Relaxed structures from a DFT study of the ligand transfer F* + BCl3 → Cl* + BFCl2, which hands Cl to a top Hf atom (originally bonded to 5 F and 3 O; already with 2 Cl in place of as many F; already 2.8 Å from its original site) on fluorinated monoclinic HfO2(-111), with 18.3 F per nm²

They can include metastable forms and reference structures, such as a clean host or a free molecule. Learned potentials proposed many of the starting structures, and made any amorphous part.

A slab (Cl2F46Hf36O48), relaxed in r2SCAN+rVV10 with the first 48 atoms held:
132
Lattice="11.8704 0 0 -4.9449 11.0328 0 0 0 27.5" pbc="T T F"
F 9.338 1.95 6.002
F 3.736 5.632 6
F -1.868 9.308 6
F 6.496 1.331 6.55
F 0.893 5.012 6.549
F 7.156 8.689 6.55
F 2.478 2.904 6.79
F 8.741 6.584 6.793
F 3.136 10.257 6.793
F -0.059 2.375 6.91
F 6.208 6.051 6.912
F 0.603 9.726 6.913
F 7.902 3.656 7.112
F 2.297 7.333 7.113
F -3.308 11.009 7.113
F 10.588 0.273 7.436
F 4.982 3.952 7.436
F -0.624 7.63 7.437
O 4.238 0.622 7.831
Hf 9.644 2.478 7.787
O -1.368 4.301 7.831
Hf 4.039 6.155 7.787
O 4.898 7.978 7.832
Hf -1.566 9.832 7.786
Hf 6.326 0.195 8.047
Hf 0.721 3.875 8.045
Hf 6.986 7.552 8.046
Hf 3.796 2.488 8.232
Hf -1.809 6.166 8.234
Hf 4.457 9.844 8.233
F 8.348 0.873 8.5
F 2.743 4.551 8.499
F -2.862 8.229 8.502
Hf 0.484 0.349 8.714
Hf 6.749 4.027 8.713
Hf 1.143 7.705 8.713
F 1.806 2.053 8.871
O 5.873 2.157 8.941
F 8.072 5.729 8.873
O 0.267 5.835 8.941
F 2.467 9.407 8.875
O 6.533 9.512 8.942
O -0.677 2.062 9.205
O 5.588 5.74 9.205
O -0.017 9.419 9.206
O 8.494 3.226 9.455
O 2.889 6.904 9.455
O -2.716 10.583 9.456
O 3.786 2.901 10.198
O -1.781 6.592 10.162
O 4.482 10.291 10.16
O 6.58 0.215 10.478
O 0.997 3.842 10.503
O 7.275 7.56 10.461
O 0.216 0.267 10.794
O 6.481 3.933 10.826
O 0.866 7.613 10.814
Hf 5.464 1.998 11.122
Hf -0.07 5.646 11.106
Hf 6.141 9.324 11.085
Hf -0.286 2.302 11.243
O 4.88 7.764 11.193
O 4.196 0.424 11.324
O -1.381 4.09 11.317
Hf 5.977 5.992 11.294
Hf 0.388 9.667 11.299
Hf 8.536 3.502 11.521
O 4.047 5.342 11.549
Hf 2.933 7.133 11.518
Hf -2.679 10.847 11.49
O 9.632 1.699 11.573
O -1.573 9.06 11.575
Hf 8.354 0.106 11.698
Hf -2.85 7.469 11.677
Hf 2.755 3.795 11.819
O 8.046 5.564 11.976
O 2.43 9.215 11.954
O 1.74 1.819 12.074
O 7.21 1.891 12.33
O 1.669 5.581 12.27
O -3.972 9.278 12.278
O -1.176 6.538 12.617
O 5.126 10.206 12.641
O 4.441 2.852 12.734
F -0.286 2.514 13.324
O 6.002 6.26 13.35
O 0.498 9.979 13.346
O 3.465 7.545 13.514
O 8.573 3.676 13.596
O -3.232 7.317 13.847
O -2.332 10.925 13.776
O 3.081 11.008 13.815
O 2.287 3.613 13.995
F 0.849 7.446 13.967
Hf 7.724 5.449 14.103
Hf 2.238 9.089 14.091
Hf 1.378 1.666 14.234
O 0.191 0.014 14.307
F -0.042 4.986 14.292
F 6.303 3.77 14.399
Hf 7.701 1.999 14.455
Hf -3.534 9.307 14.454
F 5.61 1.345 14.649
Hf -1.157 6.849 14.577
F 6.258 8.657 14.624
Hf 5.174 10.767 14.61
Hf 4.301 3.319 14.769
O 9.634 1.617 14.943
O -1.503 8.797 14.94
O 3.914 5.253 14.962
Hf 1.793 5.491 15.039
Hf 4.835 7.038 15.029
Hf -0.599 10.626 15.006
F 3.221 1.614 15.333
F -2.477 5.57 15.43
F 3.979 9.238 15.366
F 6.67 6.057 15.717
F 1.149 9.661 15.723
F 2.586 7.26 15.752
F 0.641 2.156 15.908
F 0.156 6.518 16.105
F 7.613 0.875 16.243
F 8.069 3.207 16.197
F -3.764 9.456 16.329
F 4.976 3.12 16.537
F 1.884 4.479 16.601
F 10.336 0.062 16.735
F 4.939 7.407 16.883
F -0.916 10.751 16.861
Hf 9.351 1.832 17.128
Cl -1.151 3.566 17.804
Cl 8.456 1.197 19.157

A slab (BCl5F46Hf36O48), relaxed in r2SCAN+rVV10 with the first 48 atoms held:
136
Lattice="11.8704 0 0 -4.9449 11.0328 0 0 0 27.5" pbc="T T F"
F 9.338 1.95 6.002
F 3.736 5.632 6
F -1.868 9.308 6
F 6.496 1.331 6.55
F 0.893 5.012 6.549
F 7.156 8.689 6.55
F 2.478 2.904 6.79
F 8.741 6.584 6.793
F 3.136 10.257 6.793
F -0.059 2.375 6.91
F 6.208 6.051 6.912
F 0.603 9.726 6.913
F 7.902 3.656 7.112
F 2.297 7.333 7.113
F -3.308 11.009 7.113
F 10.588 0.273 7.436
F 4.982 3.952 7.436
F -0.624 7.63 7.437
O 4.238 0.622 7.831
Hf 9.644 2.478 7.787
O -1.368 4.301 7.831
Hf 4.039 6.155 7.787
O 4.898 7.978 7.832
Hf -1.566 9.832 7.786
Hf 6.326 0.195 8.047
Hf 0.721 3.875 8.045
Hf 6.986 7.552 8.046
Hf 3.796 2.488 8.232
Hf -1.809 6.166 8.234
Hf 4.457 9.844 8.233
F 8.348 0.873 8.5
F 2.743 4.551 8.499
F -2.862 8.229 8.502
Hf 0.484 0.349 8.714
Hf 6.749 4.027 8.713
Hf 1.143 7.705 8.713
F 1.806 2.053 8.871
O 5.873 2.157 8.941
F 8.072 5.729 8.873
O 0.267 5.835 8.941
F 2.467 9.407 8.875
O 6.533 9.512 8.942
O -0.677 2.062 9.205
O 5.588 5.74 9.205
O -0.017 9.419 9.206
O 8.494 3.226 9.455
O 2.889 6.904 9.455
O -2.716 10.583 9.456
O 3.787 2.922 10.187
O -1.786 6.579 10.165
O 4.483 10.294 10.162
O 6.591 0.218 10.471
O 1 3.847 10.512
O 7.28 7.563 10.473
O 0.218 0.263 10.795
O 6.471 3.938 10.822
O 0.873 7.613 10.815
Hf 5.468 1.994 11.116
Hf -0.075 5.649 11.102
Hf 6.161 9.326 11.09
O 4.19 0.421 11.231
Hf -0.299 2.3 11.248
O 4.869 7.779 11.17
O -1.376 4.083 11.333
Hf 5.976 6.004 11.3
Hf 0.37 9.684 11.288
Hf 8.522 3.508 11.518
Hf 2.932 7.151 11.518
Hf -2.677 10.832 11.497
O 9.632 1.704 11.582
O 4.043 5.354 11.571
O -1.564 9.051 11.564
Hf 8.352 0.119 11.694
Hf -2.859 7.478 11.701
Hf 2.756 3.792 11.797
O 8.034 5.546 11.988
O 2.382 9.246 11.984
O 1.703 1.818 12.091
O 7.221 1.907 12.319
O 1.669 5.584 12.322
O -3.955 9.283 12.324
O -1.176 6.531 12.598
O 5.154 10.23 12.623
O 4.376 2.781 12.695
O 6.036 6.388 13.329
F -0.306 2.389 13.37
O 0.466 10.128 13.367
O 3.453 7.612 13.493
O 8.64 3.671 13.613
O -2.237 11.015 13.638
O -3.218 7.314 13.828
O 3.132 11.031 13.821
F 0.834 7.483 13.891
O 2.269 3.574 13.974
F 6.229 3.857 14.058
Hf 7.705 5.452 14.122
Hf 2.208 9.12 14.097
Hf 1.456 1.615 14.185
F -0.089 4.958 14.257
O -4.687 11.025 14.4
Hf 7.794 2.057 14.487
Hf -1.181 6.832 14.55
F 6.204 8.719 14.589
Hf -3.491 9.294 14.612
Hf 5.184 10.714 14.593
F 5.667 1.428 14.697
Hf 4.327 3.377 14.711
O 3.878 5.302 14.783
O -1.419 8.796 14.819
Hf 1.78 5.524 14.882
Hf 4.828 7.067 15.001
Hf -0.635 10.662 15.007
O 9.657 1.557 15.206
F 3.266 1.684 15.368
F 9.348 5.583 15.428
F 3.939 9.232 15.358
F 6.555 5.945 15.695
F 2.561 7.258 15.703
F 0.961 9.505 15.709
F 0.425 2.101 15.955
F 7.578 3.187 16.025
F 0.168 6.529 16.037
F -2.486 10.583 16.056
F 7.533 0.358 16.217
F 8.048 8.389 16.249
F 1.852 4.468 16.439
F 4.919 3.393 16.508
F 5.669 10.767 16.621
F 4.906 7.39 16.864
Hf 10.595 1.817 17.143
B 7.173 0.196 17.576
Cl 5.307 0.574 17.623
Cl -1.407 4.064 17.648
Cl 2.63 9.643 18.259
Cl 8.265 1.559 18.433
Cl -0.02 1.11 18.955

A slab (BCl5F46Hf36O48), relaxed in r2SCAN+rVV10 with the first 48 atoms held:
136
Lattice="11.8704 0 0 -4.9449 11.0328 0 0 0 27.5" pbc="T T F"
F 9.338 1.95 6.002
F 3.736 5.632 6
F -1.868 9.308 6
F 6.496 1.331 6.55
F 0.893 5.012 6.549
F 7.156 8.689 6.55
F 2.478 2.904 6.79
F 8.741 6.584 6.793
F 3.136 10.257 6.793
F -0.059 2.375 6.91
F 6.208 6.051 6.912
F 0.603 9.726 6.913
F 7.902 3.656 7.112
F 2.297 7.333 7.113
F -3.308 11.009 7.113
F 10.588 0.273 7.436
F 4.982 3.952 7.436
F -0.624 7.63 7.437
O 4.238 0.622 7.831
Hf 9.644 2.478 7.787
O -1.368 4.301 7.831
Hf 4.039 6.155 7.787
O 4.898 7.978 7.832
Hf -1.566 9.832 7.786
Hf 6.326 0.195 8.047
Hf 0.721 3.875 8.045
Hf 6.986 7.552 8.046
Hf 3.796 2.488 8.232
Hf -1.809 6.166 8.234
Hf 4.457 9.844 8.233
F 8.348 0.873 8.5
F 2.743 4.551 8.499
F -2.862 8.229 8.502
Hf 0.484 0.349 8.714
Hf 6.749 4.027 8.713
Hf 1.143 7.705 8.713
F 1.806 2.053 8.871
O 5.873 2.157 8.941
F 8.072 5.729 8.873
O 0.267 5.835 8.941
F 2.467 9.407 8.875
O 6.533 9.512 8.942
O -0.677 2.062 9.205
O 5.588 5.74 9.205
O -0.017 9.419 9.206
O 8.494 3.226 9.455
O 2.889 6.904 9.455
O -2.716 10.583 9.456
O 3.793 2.932 10.182
O -1.789 6.582 10.167
O 4.474 10.288 10.168
O 6.597 0.221 10.478
O 1 3.851 10.497
O 7.279 7.554 10.483
O 0.215 0.258 10.797
O 6.472 3.935 10.825
O 0.882 7.626 10.812
Hf 5.472 1.992 11.115
Hf -0.076 5.653 11.095
Hf 6.157 9.323 11.092
O 4.19 0.418 11.216
Hf -0.305 2.303 11.242
O 4.878 7.771 11.189
O -1.372 4.085 11.317
Hf 5.991 5.995 11.332
Hf 0.371 9.678 11.274
Hf 8.522 3.51 11.516
Hf 2.94 7.158 11.526
Hf -2.681 10.824 11.484
O 9.634 1.698 11.57
O 4.053 5.356 11.603
O -1.568 9.047 11.561
Hf 8.348 0.128 11.715
Hf -2.866 7.461 11.72
Hf 2.743 3.805 11.775
O 8.043 5.532 12.024
O 2.391 9.255 12.007
O 1.698 1.833 12.072
O 7.224 1.907 12.344
O 1.67 5.602 12.292
O -3.956 9.269 12.325
O -1.16 6.539 12.597
O 5.126 10.23 12.629
O 4.34 2.758 12.679
O 0.458 10.096 13.343
F -0.313 2.41 13.367
O 6.065 6.373 13.364
O 3.474 7.633 13.516
O 8.721 3.633 13.575
O -2.226 11.023 13.593
O 8.06 0.038 13.89
F 6.208 3.862 13.925
O -3.2 7.304 13.86
F 0.846 7.51 13.918
O 2.272 3.606 13.972
Hf 2.219 9.14 14.119
Hf 1.46 1.628 14.154
Hf 7.732 5.39 14.213
O 0.271 0.007 14.303
F -0.056 4.981 14.262
Hf 7.82 2.125 14.54
Hf -1.161 6.854 14.543
F 5.644 1.413 14.627
F 6.201 8.738 14.574
Hf -3.493 9.294 14.61
Hf 5.197 10.727 14.586
Hf 4.33 3.39 14.654
O -1.397 8.817 14.836
O 3.885 5.312 14.864
Hf -0.649 10.695 14.905
Hf 1.787 5.532 14.951
Hf 4.851 7.08 15.007
O 9.624 1.515 15.322
F 3.279 1.694 15.335
F 3.931 9.3 15.414
F -2.445 5.601 15.457
F 6.568 6.031 15.733
F 2.534 7.314 15.715
F 1.06 9.797 15.741
F 7.7 3.75 15.75
F 0.464 2.108 15.916
F -2.498 10.62 16.009
F 0.17 6.535 16.061
F 8.039 8.425 16.258
F 5.037 3.251 16.412
F 7.211 1.403 16.526
F 1.84 4.469 16.497
F 5.949 10.677 16.524
F 4.887 7.442 16.867
Hf 10.759 1.65 17.227
Cl -1.589 3.842 17.735
B 7.037 1.418 17.963
Cl 5.698 0.266 18.35
Cl 8.818 0.569 18.483
Cl 6.964 3.001 18.723
Cl 0.414 1.092 18.873

A slab (BCl5F46Hf36O48), relaxed in r2SCAN+rVV10 with the first 48 atoms held:
136
Lattice="11.8704 0 0 -4.9449 11.0328 0 0 0 27.5" pbc="T T F"
F 9.338 1.95 6.002
F 3.736 5.632 6
F -1.868 9.308 6
F 6.496 1.331 6.55
F 0.893 5.012 6.549
F 7.156 8.689 6.55
F 2.478 2.904 6.79
F 8.741 6.584 6.793
F 3.136 10.257 6.793
F -0.059 2.375 6.91
F 6.208 6.051 6.912
F 0.603 9.726 6.913
F 7.902 3.656 7.112
F 2.297 7.333 7.113
F -3.308 11.009 7.113
F 10.588 0.273 7.436
F 4.982 3.952 7.436
F -0.624 7.63 7.437
O 4.238 0.622 7.831
Hf 9.644 2.478 7.787
O -1.368 4.301 7.831
Hf 4.039 6.155 7.787
O 4.898 7.978 7.832
Hf -1.566 9.832 7.786
Hf 6.326 0.195 8.047
Hf 0.721 3.875 8.045
Hf 6.986 7.552 8.046
Hf 3.796 2.488 8.232
Hf -1.809 6.166 8.234
Hf 4.457 9.844 8.233
F 8.348 0.873 8.5
F 2.743 4.551 8.499
F -2.862 8.229 8.502
Hf 0.484 0.349 8.714
Hf 6.749 4.027 8.713
Hf 1.143 7.705 8.713
F 1.806 2.053 8.871
O 5.873 2.157 8.941
F 8.072 5.729 8.873
O 0.267 5.835 8.941
F 2.467 9.407 8.875
O 6.533 9.512 8.942
O -0.677 2.062 9.205
O 5.588 5.74 9.205
O -0.017 9.419 9.206
O 8.494 3.226 9.455
O 2.889 6.904 9.455
O -2.716 10.583 9.456
O 3.786 2.901 10.199
O -1.781 6.593 10.162
O 4.481 10.29 10.161
O 6.581 0.216 10.48
O 0.997 3.841 10.503
O 7.276 7.561 10.461
O 0.218 0.268 10.794
O 6.481 3.932 10.826
O 0.866 7.614 10.814
Hf 5.465 1.998 11.124
Hf -0.07 5.646 11.105
Hf 6.141 9.324 11.084
Hf -0.287 2.302 11.241
O 4.881 7.764 11.194
O 4.196 0.424 11.324
O -1.382 4.09 11.316
Hf 5.977 5.991 11.294
Hf 0.389 9.667 11.3
Hf 8.535 3.501 11.522
O 4.048 5.342 11.548
Hf 2.932 7.133 11.518
Hf -2.677 10.847 11.489
O 9.631 1.699 11.57
O -1.573 9.06 11.576
Hf 8.354 0.106 11.701
Hf -2.849 7.468 11.676
Hf 2.755 3.796 11.82
O 8.046 5.565 11.976
O 2.43 9.215 11.956
O 1.74 1.819 12.078
O 7.21 1.89 12.335
O 1.669 5.581 12.264
O -3.972 9.28 12.28
O -1.176 6.537 12.617
O 5.13 10.21 12.638
O 4.442 2.851 12.738
F -0.289 2.513 13.318
O 0.498 9.981 13.347
O 6 6.254 13.35
O 3.466 7.546 13.513
O 8.57 3.676 13.598
O -3.232 7.317 13.844
O -2.331 10.924 13.776
O 3.082 11.006 13.819
O 2.288 3.617 13.997
F 0.846 7.447 13.966
Hf 7.724 5.449 14.103
Hf 2.237 9.086 14.094
Hf 1.376 1.67 14.23
O 0.197 0.012 14.324
F -0.039 4.988 14.294
F 6.305 3.77 14.415
Hf -3.533 9.305 14.449
Hf 7.707 1.998 14.465
Hf -1.157 6.85 14.577
F 6.256 8.655 14.616
Hf 5.173 10.765 14.608
F 5.613 1.345 14.664
Hf 4.3 3.32 14.773
O 9.644 1.619 14.934
O -1.504 8.798 14.94
O 3.911 5.255 14.966
Hf 4.835 7.039 15.027
Hf -0.599 10.628 15.005
Hf 1.791 5.486 15.054
F 3.213 1.617 15.335
F -2.478 5.573 15.428
F 3.98 9.232 15.366
F 6.673 6.069 15.717
F 2.577 7.264 15.749
F 1.148 9.665 15.725
F 0.612 2.202 15.881
F 0.153 6.518 16.109
F 8.082 3.201 16.201
F 7.643 0.872 16.253
F -3.773 9.404 16.332
F 4.961 3.12 16.546
F 1.891 4.479 16.618
F 10.342 0.05 16.715
F 4.919 7.388 16.887
F -0.928 10.753 16.858
Hf 9.392 1.84 17.125
Cl -1.169 3.631 17.781
Cl 0.982 0.695 18.696
B -3.968 10.022 19.087
Cl 8.514 1.203 19.159
Cl 6.397 9.162 19.188
Cl -2.467 9.21 19.414

A slab (Cl3F45Hf36O48), relaxed in r2SCAN+rVV10 with the first 48 atoms held:
132
Lattice="11.8704 0 0 -4.9449 11.0328 0 0 0 27.5" pbc="T T F"
F 9.338 1.95 6.002
F 3.736 5.632 6
F -1.868 9.308 6
F 6.496 1.331 6.55
F 0.893 5.012 6.549
F 7.156 8.689 6.55
F 2.478 2.904 6.79
F 8.741 6.584 6.793
F 3.136 10.257 6.793
F -0.059 2.375 6.91
F 6.208 6.051 6.912
F 0.603 9.726 6.913
F 7.902 3.656 7.112
F 2.297 7.333 7.113
F -3.308 11.009 7.113
F 10.588 0.273 7.436
F 4.982 3.952 7.436
F -0.624 7.63 7.437
O 4.238 0.622 7.831
Hf 9.644 2.478 7.787
O -1.368 4.301 7.831
Hf 4.039 6.155 7.787
O 4.898 7.978 7.832
Hf -1.566 9.832 7.786
Hf 6.326 0.195 8.047
Hf 0.721 3.875 8.045
Hf 6.986 7.552 8.046
Hf 3.796 2.488 8.232
Hf -1.809 6.166 8.234
Hf 4.457 9.844 8.233
F 8.348 0.873 8.5
F 2.743 4.551 8.499
F -2.862 8.229 8.502
Hf 0.484 0.349 8.714
Hf 6.749 4.027 8.713
Hf 1.143 7.705 8.713
F 1.806 2.053 8.871
O 5.873 2.157 8.941
F 8.072 5.729 8.873
O 0.267 5.835 8.941
F 2.467 9.407 8.875
O 6.533 9.512 8.942
O -0.677 2.062 9.205
O 5.588 5.74 9.205
O -0.017 9.419 9.206
O 8.494 3.226 9.455
O 2.889 6.904 9.455
O -2.716 10.583 9.456
O 3.796 2.932 10.191
O -1.783 6.591 10.163
O 4.473 10.297 10.164
O 6.602 0.223 10.481
O 1.008 3.854 10.51
O 7.276 7.556 10.469
O 0.214 0.264 10.795
O 6.471 3.932 10.827
O 0.883 7.624 10.812
Hf 5.473 1.993 11.127
Hf -0.075 5.653 11.098
Hf 6.159 9.318 11.077
O 4.192 0.417 11.202
Hf -0.299 2.305 11.247
O 4.871 7.771 11.174
O -1.376 4.088 11.299
Hf 5.987 5.998 11.325
Hf 0.372 9.679 11.27
Hf 8.523 3.514 11.516
Hf 2.938 7.159 11.529
Hf -2.683 10.837 11.483
O 9.642 1.7 11.596
O 4.052 5.352 11.614
O -1.561 9.053 11.577
Hf 8.346 0.124 11.718
Hf -2.867 7.47 11.707
Hf 2.749 3.793 11.793
O 8.035 5.547 12.007
O 2.385 9.255 12.017
O 1.707 1.83 12.08
O 1.668 5.601 12.316
O -3.956 9.276 12.306
O 7.227 1.902 12.361
O -1.172 6.534 12.592
O 5.12 10.202 12.606
O 4.347 2.728 12.71
O 6.063 6.415 13.35
O 0.475 10.146 13.34
F -0.238 2.515 13.361
O 3.459 7.631 13.515
O 2.716 0.004 13.584
O 8.695 3.673 13.567
O -3.203 7.329 13.845
O 8.062 0.018 13.903
F 6.179 3.919 13.895
F 0.817 7.545 13.882
O 2.292 3.615 13.988
Hf 2.213 9.141 14.143
Hf 1.459 1.646 14.185
Hf 7.715 5.414 14.191
O 0.275 0.019 14.267
F -0.068 5.003 14.267
Hf 7.87 2.119 14.543
Hf -1.176 6.87 14.535
Hf 5.205 10.726 14.54
F 6.228 8.751 14.582
Hf -3.486 9.314 14.593
Hf 4.35 3.43 14.684
F 5.753 1.44 14.8
O -1.392 8.843 14.826
O 3.881 5.348 14.862
Hf 1.784 5.568 14.911
Hf -0.648 10.719 14.87
O 9.784 1.615 15.001
Hf 4.857 7.111 15.001
F 3.323 1.7 15.322
F -2.478 5.626 15.44
F 3.961 9.272 15.393
F 7.642 3.733 15.741
F 6.569 6.061 15.724
F 2.478 7.377 15.692
F 1.036 9.852 15.776
F 0.451 2.044 15.986
F 0.16 6.575 16.041
F -2.511 10.659 15.991
F 8.061 8.453 16.252
F 4.997 3.316 16.468
F 1.828 4.512 16.465
F 5.844 10.779 16.501
F 4.835 7.391 16.875
Hf 10.499 1.791 17.061
Cl 8.033 1.23 17.151
Cl -1.442 4.036 17.583
Cl 11.179 1.027 19.136
